Relaxed structures: amorphous SiO2/HfO2 with an oxide layer of 75% Zr and 25% Li

Each slab has the added oxide between SiO2 below and HfO2 above. Learned potentials melted, quenched and relaxed it. DFT then relaxed only its middle, for up to 12 steps.

A slab (Hf24Li2O109Si24Zr6), relaxed in r2SCAN:
165
Lattice="10.5 0 0 0 10.5 0 0 0 29" pbc="T T F"
O 8.393 4.509 5.406
O 8.244 7.063 5.396
O 7.973 9.884 5.481
O 0.347 5.81 5.617
O 7.394 2.097 5.748
O 5.726 4.216 5.881
O 3.001 4.612 5.91
Si 9.213 5.822 5.932
O 9.852 1.128 6.084
Si 7.237 3.66 6.185
Si 8.273 8.459 6.237
Si 8.248 0.815 6.257
O 0.649 3.451 6.328
Si 1.443 4.853 6.421
O 4.195 2.248 6.517
Si 4.308 3.884 6.604
O 9.821 8.393 6.674
Si 0.405 1.994 6.964
O 1.873 1.411 7.215
O 1.326 9.439 7.484
Si 3.43 1.327 7.605
O 9.158 5.789 7.559
O 7.431 8.527 7.653
O 3.8 10.243 7.709
O 7.784 0.582 7.811
O 7.485 3.846 7.798
O 1.698 5.361 7.951
Si 0.031 8.687 8.077
O 4.382 4.26 8.208
O 3.086 7.684 8.272
Si 2.68 9.255 8.332
O 10.147 2.132 8.36
Si 8.338 4.94 8.655
Si 7.905 9.722 8.691
Si 1.965 6.646 8.89
O 0.535 7.417 8.947
O 9.495 9.501 9.021
O 3.798 1.893 9.077
Si 4.385 3.346 9.537
O 9.343 4.152 9.643
Si 10.327 2.898 9.752
O 7.529 5.766 9.806
O 2.335 9.639 9.881
O 7.002 9.554 10.038
O 5.903 3.17 10.069
O 1.273 3.491 10.111
O 2.676 6.332 10.28
O 4.954 7.925 10.511
O 3.605 3.953 10.8
O 10.005 1.801 10.867
Si 3.722 7.137 11.237
Si 6.322 8.552 11.154
Li 5.005 0.54 11.371
Si 2.109 3.856 11.457
Si 7.673 5.822 11.455
Si 2.246 9.684 11.52
Si 6.325 3.177 11.636
O 7.719 2.439 11.733
O 7.212 7.356 11.757
O 3.239 0.331 12.016
O 2.803 8.216 12.046
O 6.54 4.748 12.139
O 0.723 9.687 12.06
Si 9.13 1.88 12.209
O 9.054 5.535 12.193
O 1.466 5.082 12.303
O 4.203 6.107 12.339
O 5.28 2.214 12.392
O 5.911 9.545 12.383
O 2.158 2.666 12.543
O 8.971 0.38 12.768
O 9.803 2.898 13.277
Li 2.184 6.627 13.266
Si 10.193 9.926 13.314
Zr 3.635 1.851 13.505
Zr 10.395 4.963 13.646
O 9.556 8.613 13.975
Si 5.633 9.322 14.026
Zr 4.966 5.67 14.136
O 5.267 7.774 14.302
O 0.484 0.383 14.364
O 4.26 3.683 14.422
O 4.386 10.377 14.374
O 0.703 6.668 14.602
O 3.149 5.881 14.937
O 6.843 9.873 14.924
O 0.98 3.722 15.091
O 9.023 5.442 15.135
Zr 10.369 2.056 15.255
O 2.845 1.825 15.505
O 8.493 2.602 15.648
O 6.419 5.503 15.587
Zr 9.425 7.47 15.646
O 2.025 9.137 16.032
Hf 2.906 3.923 16.087
Hf 3.407 0.056 16.197
Zr 2.11 7.042 16.256
Hf 7.975 4.336 16.466
O 9.117 9.321 16.67
Hf 7.202 10.039 16.896
O 0.082 1.169 17.098
O 4.411 4.895 17.067
O 1.595 5.235 17.099
O 0.293 7.559 17.05
O 5.124 0.346 17.218
O 3.903 7.467 17.303
Hf 5.938 6.469 17.404
O 6.511 8.34 17.444
O 8.161 6.241 17.531
Hf 0.599 9.559 17.62
O 2.603 0.351 18.037
O 9.278 3.728 18.038
O 7.737 0.958 18.203
O 2.857 3.296 18.195
O 6.636 4.473 18.23
Hf 9.474 1.689 18.686
Hf 1.194 4.448 18.935
Hf 4.269 0.68 19.049
Hf 4.516 4.245 18.984
O 1.74 8.547 18.97
Hf 3.463 7.708 19.273
O 10.205 10.286 19.256
Hf 8.302 5.197 19.408
O 5.126 6.235 19.381
O 5.193 2.436 19.495
O 10.248 5.699 19.615
O 0.569 2.596 19.686
O 2.419 5.908 19.673
O 4.781 9.43 19.699
O 7.459 6.605 20.611
O 8.956 3.767 20.899
O 9.653 7.899 20.909
O 3.97 4.249 21.112
O 6.601 0.868 21.221
O 9.307 0.972 21.25
O 6.498 4.315 21.231
O 4.037 7.719 21.236
Hf 10.395 9.78 21.186
O 3.987 0.87 21.272
Hf 0.546 6.338 21.438
O 1.216 4.342 21.455
Hf 5.477 2.596 21.608
Hf 5.583 6.129 21.638
Hf 0.145 2.54 21.715
O 1.287 0.683 21.779
O 1.309 8.287 21.985
Hf 5.384 9.809 21.95
Hf 8.158 7.551 22.309
O 6.183 8.078 22.439
Hf 8.069 4.243 22.633
O 9.462 5.975 22.645
O 8.897 9.45 22.748
Hf 7.937 0.929 22.786
Hf 2.763 4.345 22.757
Hf 2.863 1.066 22.918
Hf 3.003 7.692 22.894
O 4.11 2.666 23.148
O 6.831 2.682 23.116
O 7.032 5.917 23.135
O 4.188 5.957 23.157
O 1.734 6.101 23.199
O 9.306 2.599 23.267
O 1.632 2.675 23.32
O 3.564 9.647 23.343
O 6.321 10.486 23.525

A slab (Hf24Li2O109Si24Zr6), relaxed in r2SCAN:
165
Lattice="10.5 0 0 0 10.5 0 0 0 29" pbc="T T F"
O 4.413 2.258 5.413
O 3.94 5.146 5.463
O 2.058 3.404 5.602
O 4.41 7.723 5.717
O 5.436 10.142 5.804
O 2.868 0.084 5.874
Si 3.628 3.621 5.947
O 1.858 6.798 5.872
O 9.622 7.086 5.921
O 0.536 1.276 6.111
O 7.02 7.79 6.079
Si 4.308 0.776 6.162
Si 3.434 6.524 6.199
O 0.703 9.109 6.292
O 10.113 3.799 6.443
Si 5.616 8.594 6.368
Si 0.883 2.815 6.531
Si 0.564 7.515 6.549
O 7.891 5.193 6.552
Si 1.424 10.497 6.61
Si 8.194 6.815 6.673
Si 8.693 3.921 7.216
O 8.135 2.381 7.264
O 3.928 3.719 7.536
O 4.317 1.161 7.753
O 3.536 6.479 7.809
O 1.507 2.741 8.047
O 5.439 8.671 7.985
O 0.491 7.145 8.146
O 1.609 0.13 8.232
O 6.822 0.281 8.282
O 8.406 7.182 8.253
Si 7.302 1.797 8.548
Si 4.563 2.6 8.491
O 6.127 2.892 8.588
O 8.848 4.271 8.777
Si 1.221 1.483 9.034
Si 6.03 9.64 9.136
Si 9.74 7.282 9.192
O 10.206 1.612 9.435
Si 3.761 6.505 9.426
O 5.352 6.688 9.895
O 4.13 2.438 10.018
O 4.764 10.322 9.968
O 7.849 1.792 10.089
O 2.761 7.632 10.079
O 6.968 8.921 10.114
Si 8.896 4.749 10.281
O 3.412 5.15 10.301
O 9.839 6.043 10.252
O 9.435 8.485 10.262
O 2.142 1.105 10.416
O 7.34 4.928 10.625
Si 3.837 0.979 10.703
Si 9.312 2.029 10.703
Si 6.329 6.09 11.07
O 9.528 3.56 11.178
Si 8.052 8.505 11.172
O 7.377 7.142 11.748
Si 2.402 7.854 11.672
O 9.784 1.059 11.88
Si 3.743 5.232 11.912
O 2.857 9.312 12.121
Li 1.293 0.344 12.199
O 5.372 5.365 12.175
O 0.847 7.699 12.168
O 4.284 0.992 12.253
O 8.061 9.593 12.331
O 3.184 6.666 12.455
O 3.074 4.135 12.837
Si 9.066 0.138 13.029
O 10.336 9.77 13.476
Si 0.335 8.235 13.642
Zr 3.847 10.181 13.711
O 2.047 0.645 13.904
O 8.343 1.082 14.049
Li 6.929 4.719 14.143
O 9.589 7.367 14.188
O 5.162 8.696 14.169
O 0.895 3.241 14.628
O 8.831 4.319 14.617
Zr 2.283 4.611 14.636
O 1.585 8.354 14.642
O 6.485 3.065 14.826
O 3.671 6.168 15.348
Zr 1.72 1.691 15.477
Zr 8.377 2.501 15.47
O 0.9 5.858 15.601
Zr 9.25 5.959 15.554
O 7.004 6.123 15.582
Hf 5.28 7.32 15.585
O 3.95 0.675 15.677
O 3.246 3.252 15.749
O 10.239 1.154 16.052
Hf 5.143 2.437 16.119
Hf 2.244 7.384 16.294
O 3.898 8.544 16.502
O 7.047 1.396 16.68
O 8.537 3.752 17.334
O 5.609 3.962 17.441
O 8.81 9.286 17.433
O 1.634 9.136 17.455
O 1.849 1.26 17.648
O 8.796 6.506 17.56
Hf 10.481 10.397 17.6
O 5.65 6.927 17.664
Zr 3.63 10.287 17.782
O 4.679 1.643 17.943
Hf 7.044 5.376 17.871
O 5.586 9.715 17.997
O 2.115 6.577 18.092
Hf 7.384 0.109 18.186
O 9.285 1.073 18.706
Hf 8.862 2.948 19.214
Hf 8.932 7.788 19.199
Hf 2.155 2.563 19.289
Hf 5.408 2.922 19.299
Hf 1.623 7.959 19.33
Hf 5.597 8.113 19.277
O 0.283 3.275 19.396
O 3.598 8.674 19.361
O 10.491 9.207 19.418
O 7.118 4.057 19.524
O 3.61 3.811 19.554
O 7.346 9.093 19.646
O 6.955 1.433 19.679
O 7.113 6.56 19.672
O 3.275 0.928 19.806
O 0.02 6.632 19.813
O 1.802 2.311 21.374
O 5.304 2.309 21.371
O 8.804 2.309 21.372
O 1.802 7.562 21.381
O 5.302 7.56 21.376
O 8.807 7.559 21.379
O 1.805 5.036 21.573
O 5.304 5.035 21.572
O 8.806 5.034 21.571
O 1.805 10.284 21.571
O 5.306 10.283 21.568
O 8.809 10.282 21.571
Hf 0.056 0.898 21.858
Hf 3.555 0.898 21.856
Hf 7.058 0.897 21.856
Hf 0.055 6.15 21.865
Hf 3.554 6.15 21.864
Hf 7.056 6.147 21.862
Hf 1.804 3.562 22.959
Hf 5.304 3.56 22.957
Hf 8.805 3.56 22.957
Hf 1.805 8.814 22.964
Hf 5.306 8.813 22.96
Hf 8.807 8.812 22.962
O 0.052 2.266 23.33
O 3.557 2.267 23.327
O 7.055 2.268 23.325
O 0.053 7.517 23.339
O 3.561 7.519 23.336
O 7.053 7.519 23.331
O 0.055 4.707 23.387
O 3.554 4.708 23.387
O 7.055 4.708 23.385
O 0.057 9.959 23.387
O 3.554 9.96 23.384
O 7.057 9.96 23.383

A slab (Hf24Li2O109Si24Zr6), relaxed in r2SCAN:
165
Lattice="10.5 0 0 0 10.5 0 0 0 29" pbc="T T F"
O 0.461 9.756 5.285
O 0.655 1.933 5.391
O 9.621 7.134 5.481
O 3.019 0.403 5.718
O 9.746 4.379 5.785
Si 1.363 0.512 5.895
Si 9.87 8.713 5.979
O 8.379 9.39 5.969
Si 10.28 2.947 6.375
Si 9.252 5.818 6.428
O 5.738 10.232 6.398
O 7.651 5.815 6.834
O 3.642 8.702 6.836
Si 4.124 10.233 6.776
O 8.962 2.128 6.913
O 4.944 6.432 6.912
Si 7.14 9.61 7.026
O 2.16 6.698 7.375
O 0.056 8.493 7.432
O 1.25 0.537 7.511
Si 3.674 7.267 7.547
Si 6.43 6.566 7.626
O 0.745 3.134 7.691
O 6.796 8.162 7.689
O 10.139 5.967 7.785
Si 0.728 7.141 8.027
O 7.773 0.113 8.139
O 4.055 0.388 8.269
Si 8.644 1.46 8.365
Si 0.999 1.764 8.548
O 6.143 5.999 9.148
O 3.961 7.389 9.142
O 10.049 1.359 9.207
O 7.655 2.464 9.16
Si 3.812 1.405 9.512
O 2.302 1.986 9.459
O 5.002 2.534 9.571
O 0.926 7.413 9.605
Si 4.877 6.421 10.078
Si 6.494 2.432 10.259
O 3.949 5.266 10.72
O 3.882 0.646 10.956
O 6.474 0.967 11.015
O 5.642 7.186 11.241
Si 0.742 7.755 11.172
O 6.804 3.555 11.374
O 10.149 8.929 11.441
O 1.584 4.432 11.64
O 2.13 8.282 11.81
Si 5.204 0.495 11.872
O 9.343 4.126 11.923
O 0.056 6.492 11.916
Si 3.119 4.829 12.057
O 7.674 8.537 12.26
O 5.125 9.405 12.264
Si 0.198 4.948 12.365
Si 6.142 8.128 12.39
O 8.889 0.406 12.464
Si 7.852 3.955 12.559
Si 9.081 9.293 12.575
O 3.787 3.643 12.935
O 7.353 5.362 13.19
O 5.13 1.202 13.314
O 3.141 5.948 13.278
Zr 2.848 9.308 13.369
O 2.055 0.634 13.459
O 7.802 2.86 13.778
O 5.837 7.412 13.809
O 0.3 4.835 13.968
Zr 8.721 1.155 14.232
O 9.45 9.095 14.18
Si 6.611 6.102 14.416
O 0.044 2.064 14.592
O 6.946 10.303 14.611
Si 5.409 0.426 14.734
Si 1.604 1.545 14.72
Zr 3.588 4.604 14.716
O 1.853 8.553 14.814
O 4.355 9.7 14.836
O 2.318 2.938 15.145
O 5.549 5.112 15.151
O 7.631 6.786 15.455
Zr 0.417 4.123 15.818
O 2.099 5.418 15.93
O 1.676 0.546 16.013
O 5.419 1.434 15.96
Zr 7.743 8.854 15.973
Zr 0.396 9.267 16.003
O 9.134 0.215 16.061
Li 7.149 3.724 16.08
O 8.965 4.493 16.11
Li 3.455 8.951 16.323
O 9.384 8.059 16.787
Hf 8.716 6.008 17.414
O 1.278 8.129 17.455
O 0.302 2.59 17.598
O 6.931 4.954 17.631
O 0.248 5.426 17.649
O 7.184 10.133 17.554
O 3.901 5.022 17.727
O 3.906 7.57 17.705
O 7.02 7.581 17.703
O 3.713 10.278 17.715
O 7.291 2.248 17.767
O 3.701 2.275 17.879
Hf 2.173 6.25 17.86
O 0.244 10.379 17.924
Hf 5.42 1.037 17.992
Hf 2.039 1.009 18.125
Hf 8.952 0.982 18.071
Hf 5.454 6.21 18.233
O 8.897 4.813 19.191
Hf 7.218 3.637 19.283
Hf 3.733 3.666 19.311
Hf 0.202 3.793 19.263
Hf 0.295 8.802 19.284
Hf 3.742 8.921 19.293
Hf 7.261 8.866 19.31
O 1.998 4.81 19.365
O 5.52 10.028 19.455
O 8.889 10.093 19.499
O 9.082 7.553 19.61
O 2.036 10.061 19.594
O 1.918 2.303 19.739
O 5.516 2.257 19.695
O 9.067 2.31 19.704
O 5.496 4.797 19.695
O 2.004 7.474 19.731
O 5.5 7.51 19.794
O 0.257 3.412 21.402
O 3.754 3.413 21.399
O 7.255 3.414 21.4
O 0.259 8.665 21.396
O 3.757 8.664 21.398
O 7.259 8.665 21.397
O 0.256 0.885 21.596
O 3.756 0.886 21.593
O 7.258 0.888 21.594
O 0.253 6.137 21.596
O 3.757 6.137 21.595
O 7.254 6.136 21.595
Hf 2.006 2 21.884
Hf 5.507 2.001 21.882
Hf 9.008 2.002 21.885
Hf 2.005 7.25 21.88
Hf 5.506 7.252 21.881
Hf 9.004 7.25 21.882
Hf 0.255 4.664 22.986
Hf 3.755 4.664 22.984
Hf 7.253 4.664 22.984
Hf 0.256 9.912 22.983
Hf 3.756 9.915 22.982
Hf 7.257 9.915 22.982
O 2.007 0.56 23.41
O 5.505 0.56 23.406
O 9.005 0.561 23.411
O 2.006 3.369 23.357
O 5.505 3.368 23.354
O 9.007 3.37 23.357
O 2.005 5.81 23.407
O 5.505 5.81 23.409
O 9.002 5.81 23.41
O 2.005 8.619 23.351
O 5.508 8.62 23.352
O 9.006 8.619 23.353

A slab (Hf24Li2O109Si24Zr6), relaxed in r2SCAN:
165
Lattice="10.5 0 0 0 10.5 0 0 0 29" pbc="T T F"
O 3.448 8.718 5.372
O 0.634 7.739 5.527
O 6.03 9.548 5.502
O 8.596 8.468 5.861
O 4.009 0.845 5.969
O 7.993 0.663 6.134
Si 2.166 7.961 6.098
Si 4.506 9.771 6.083
O 9.42 3.087 6.252
O 9.349 5.873 6.344
O 2.666 6.396 6.324
Si 7.485 9.611 6.275
O 3.148 3.468 6.436
Si 9.773 7.464 6.417
O 10.472 0.589 6.518
Si 9.185 1.55 6.812
Si 3.411 1.947 7.031
Si 2.521 4.906 7.032
Si 9.834 4.478 7.057
O 0.948 4.583 7.206
O 1.863 9.152 7.213
Si 1.078 0.036 7.574
O 2.069 1.305 7.689
O 4.611 9.432 7.681
O 7.209 9.273 7.838
O 10.144 7.732 7.993
O 4.399 2.02 8.329
O 8.902 1.745 8.412
O 3.348 5.159 8.39
O 9.188 4.302 8.546
Si 5.838 8.989 8.636
O 0.243 10.16 8.914
O 5.655 7.423 9.024
Si 9.311 2.94 9.431
Si 10.205 8.612 9.394
Si 4.319 2.134 9.923
Si 3.474 4.997 9.974
O 5.887 9.906 9.992
O 0.326 2.932 10.069
O 3.408 3.419 10.259
O 0.709 7.799 10.378
O 8.847 8.499 10.38
O 5.761 2.536 10.507
O 3.757 0.737 10.561
O 8.285 2.866 10.641
O 2.303 5.865 10.581
Si 5.231 7.243 10.581
O 4.76 5.712 10.654
O 4.169 8.425 11.083
Si 4.696 10.01 11.129
Si 1.03 6.493 11.281
O 0.028 5.201 11.357
O 6.567 7.504 11.414
Si 6.936 3.036 11.48
Si 0.552 3.647 11.526
Si 8.076 7.958 11.735
O 6.904 4.606 11.923
O 2.022 3.693 12.242
O 10.175 2.78 12.545
O 8.535 6.604 12.57
O 5.06 10.466 12.634
O 6.823 2.201 12.848
O 1.343 6.955 12.79
O 8.081 9.069 12.918
Si 7.688 5.328 13.13
Si 2.848 3.873 13.628
O 3.719 5.214 13.724
Zr 5.567 1.289 14.045
O 3.79 2.561 14.022
O 8.636 4.37 14.013
O 5.937 8.089 14.129
Si 1.183 7.466 14.298
O 0.568 8.949 14.334
O 6.584 5.548 14.422
Si 7.347 8.851 14.372
Zr 10.276 2.8 14.467
Zr 4.702 6.699 14.747
O 1.328 1.4 14.845
O 1.635 3.839 14.769
O 6.941 10.366 14.868
O 9.43 1.012 15.018
O 2.655 7.513 15.049
O 0.246 6.51 15.236
O 8.318 8.149 15.509
O 6.952 2.468 15.598
Hf 0.542 10.275 15.749
Hf 7.509 4.335 15.855
O 4.604 0.997 15.951
Zr 2.798 2.099 16.042
O 9.479 3.742 16.113
Li 1.458 5.162 16.078
Hf 8.033 0.843 16.411
O 3.586 3.892 16.542
O 4.659 7.34 16.559
O 2.349 10.336 16.634
Hf 9.607 7.173 16.779
Zr 2.995 8.297 17.156
O 0.712 8.391 17.316
O 9.654 10.294 17.255
O 6.109 4.902 17.442
O 8.456 5.588 17.454
O 1.018 2.616 17.58
O 6.785 10.108 17.575
O 0.513 5.587 17.768
Hf 4.944 0.483 17.877
O 8.673 2.124 17.894
Hf 9.838 3.865 18.094
O 6.032 2.237 18.198
Hf 4.601 3.749 18.233
O 3.484 1.854 18.316
O 4.042 9.387 18.532
O 8.677 8.092 18.606
O 2.95 7.051 18.719
Hf 10.255 9.419 19.039
Zr 7.071 5.562 19.214
Hf 1.825 2.323 19.379
O 2.962 4.179 19.353
Hf 1.647 5.838 19.42
Hf 7.106 9.164 19.384
Hf 7.52 1.947 19.516
O 8.338 3.951 19.553
O 8.577 0.09 19.712
O 0.829 0.516 19.808
O 6.195 7.387 19.825
O 5.945 0.4 19.92
O 0.511 3.883 19.882
O 5.751 4.214 19.933
O 0.535 7.566 19.939
Li 3.266 8.75 20.11
O 1.885 2.226 21.549
O 1.887 5.714 21.544
O 7.136 5.718 21.547
O 1.887 9.217 21.548
O 7.137 9.212 21.549
O 7.134 2.216 21.55
O 4.609 2.215 21.743
O 9.857 2.22 21.74
O 4.611 5.715 21.74
O 9.86 5.718 21.737
O 4.611 9.214 21.74
O 9.862 9.22 21.742
Hf 0.475 0.471 22.033
Hf 5.726 0.464 22.034
Hf 0.478 3.969 22.03
Hf 5.726 3.966 22.032
Hf 0.478 7.466 22.028
Hf 5.729 7.464 22.033
Hf 3.141 2.217 23.131
Hf 8.391 2.217 23.133
Hf 3.142 5.714 23.128
Hf 8.394 5.715 23.13
Hf 3.142 9.214 23.131
Hf 8.392 9.215 23.132
O 1.848 0.472 23.502
O 7.098 0.466 23.503
O 1.849 3.972 23.506
O 7.101 3.969 23.503
O 1.85 7.466 23.5
O 7.101 7.467 23.506
O 4.288 0.463 23.556
O 9.539 0.468 23.558
O 4.291 3.965 23.556
O 9.542 3.967 23.556
O 4.291 7.464 23.557
O 9.542 7.465 23.553

A slab (Hf24Li2O109Si24Zr6), relaxed in r2SCAN:
165
Lattice="10.5 0 0 0 10.5 0 0 0 29" pbc="T T F"
O 0.962 0.732 5.408
O 6.463 9.793 5.354
O 8.982 10.395 5.415
O 3.79 0.089 5.636
O 8.366 7.775 5.592
O 9.45 2.54 5.656
O 7.145 3.904 5.735
Si 7.912 9.303 5.933
Si 9.97 1.032 6.015
O 9.337 5.275 5.965
O 4.889 5.607 6.038
O 4.597 8.189 6.082
Si 5.062 9.721 6.192
Si 2.286 0.317 6.272
O 4.737 3.018 6.278
Si 8.681 3.822 6.303
Si 5.747 4.28 6.47
Si 9.066 6.73 6.647
Si 4.341 6.861 6.943
O 0.046 7.358 6.977
O 1.889 9.407 6.983
O 2.49 1.681 7.145
O 2.732 6.909 7.288
Si 3.699 2.698 7.468
Si 1.471 7.931 7.541
O 9.979 0.842 7.631
O 7.829 9.237 7.567
O 5.452 10.163 7.731
O 8.748 3.639 7.923
O 8.011 6.479 7.906
O 3.157 4.156 8.008
O 6.177 4.528 8.021
O 5.326 6.929 8.253
O 0.675 4.201 8.647
Si 6.609 5.971 8.627
Si 6.807 9.943 8.621
O 4.516 2.015 8.687
O 7.612 0.798 9.059
Si 9.248 0.77 9.056
O 1.3 8.22 9.127
Si 9.748 3.659 9.211
Si 2.179 4.299 9.325
O 9.639 9.846 9.707
O 9.848 2.085 9.823
O 6.526 8.976 9.855
O 2.386 2.8 10.124
Si 3.853 2.036 10.195
O 2.489 5.508 10.239
O 6.921 6.264 10.178
Si 0.368 8.934 10.225
O 9.205 4.421 10.521
O 3.621 0.49 10.644
Li 3.38 6.926 10.758
Si 6.673 7.729 10.866
O 1.215 10.046 11.046
O 10.306 7.723 11.114
O 4.728 2.773 11.32
Li 0.67 2.11 11.448
O 5.239 7.481 11.559
Si 2.674 10.235 11.707
O 7.844 8.113 11.89
O 3.2 8.758 12.094
O 6.807 3.78 12.417
Si 9.322 7.651 12.389
Zr 8.688 4.274 12.462
Si 5.361 3.146 12.77
Si 4.626 8.335 12.827
O 10.058 2.869 12.936
O 2.401 0.747 12.957
O 9.075 6.16 13.027
O 5.502 9.637 13.068
O 9.945 8.425 13.635
O 4.457 4.119 13.735
O 5.46 1.842 13.767
O 4.483 7.228 13.973
O 8.233 0.995 14.438
Si 2.172 0.356 14.532
Hf 6.499 10.478 14.608
Zr 9.653 2.208 14.783
O 8.359 3.859 14.821
O 2.651 9.355 14.769
O 0.636 0.665 14.992
O 7.697 8.843 15.079
Hf 4.299 5.717 15.245
Zr 9.34 7.309 15.226
O 2.95 1.359 15.557
Zr 4.549 2.662 15.562
O 10.473 5.75 15.552
O 7.592 6.209 15.705
O 5.306 9.208 15.781
O 5.891 4.337 15.895
O 2.611 6.66 15.866
O 3.118 4.191 15.959
Si 7.505 4.596 16.015
O 5.987 1.262 16.183
Hf 3.407 8.568 16.444
O 0.433 2.97 16.475
Zr 1.375 5.032 16.724
Zr 6.813 8.125 16.733
O 5.088 6.89 16.85
Hf 1.01 1.047 17.128
O 8.947 7.857 17.147
O 1.897 9.708 17.389
O 9.703 0.435 17.501
O 8.058 4.089 17.475
O 4.51 2.659 17.687
O 4.274 9.949 17.879
Hf 5.638 0.901 18.137
O 7.031 9.768 18.09
O 0.396 6.462 18.209
O 3.151 7.146 18.273
O 6.983 6.894 18.624
O 2 4.509 18.696
O 2.037 1.489 18.832
Hf 8.983 6.849 18.931
Hf 5.015 6.746 19.017
O 7.267 1.642 19.123
Hf 8.659 10.421 19.089
Hf 3.332 3.147 19.225
Hf 8.578 3.186 19.262
Hf 2.894 10.073 19.317
Hf 1.794 6.762 19.577
O 4.512 4.934 19.748
O 4.407 1.319 19.817
O 9.738 1.66 19.765
O 9.417 4.967 19.783
O 9.399 8.599 19.752
O 4.572 8.48 19.878
O 1.632 8.633 19.915
O 3.145 3.235 21.42
O 8.397 3.247 21.399
O 3.147 6.733 21.413
O 8.399 6.745 21.396
O 3.144 10.245 21.413
O 8.397 10.251 21.399
O 0.423 3.245 21.612
O 5.67 3.245 21.602
O 0.425 6.747 21.604
O 5.671 6.743 21.593
O 0.422 10.247 21.609
O 5.668 10.247 21.597
Hf 4.55 1.495 21.899
Hf 9.806 1.497 21.891
Hf 4.552 4.993 21.898
Hf 9.808 4.997 21.887
Hf 4.554 8.493 21.89
Hf 9.809 8.497 21.888
Hf 1.888 3.242 23.004
Hf 7.141 3.247 22.984
Hf 1.889 6.742 22.998
Hf 7.141 6.746 22.979
Hf 1.89 10.243 23
Hf 7.138 10.247 22.982
O 8.428 8.497 23.349
O 0.738 1.494 23.428
O 3.181 1.487 23.377
O 5.989 1.497 23.418
O 8.428 1.5 23.356
O 0.737 4.997 23.424
O 3.18 4.991 23.372
O 5.99 5 23.418
O 8.429 5.001 23.351
O 0.738 8.494 23.425
O 3.181 8.488 23.361
O 5.99 8.497 23.412
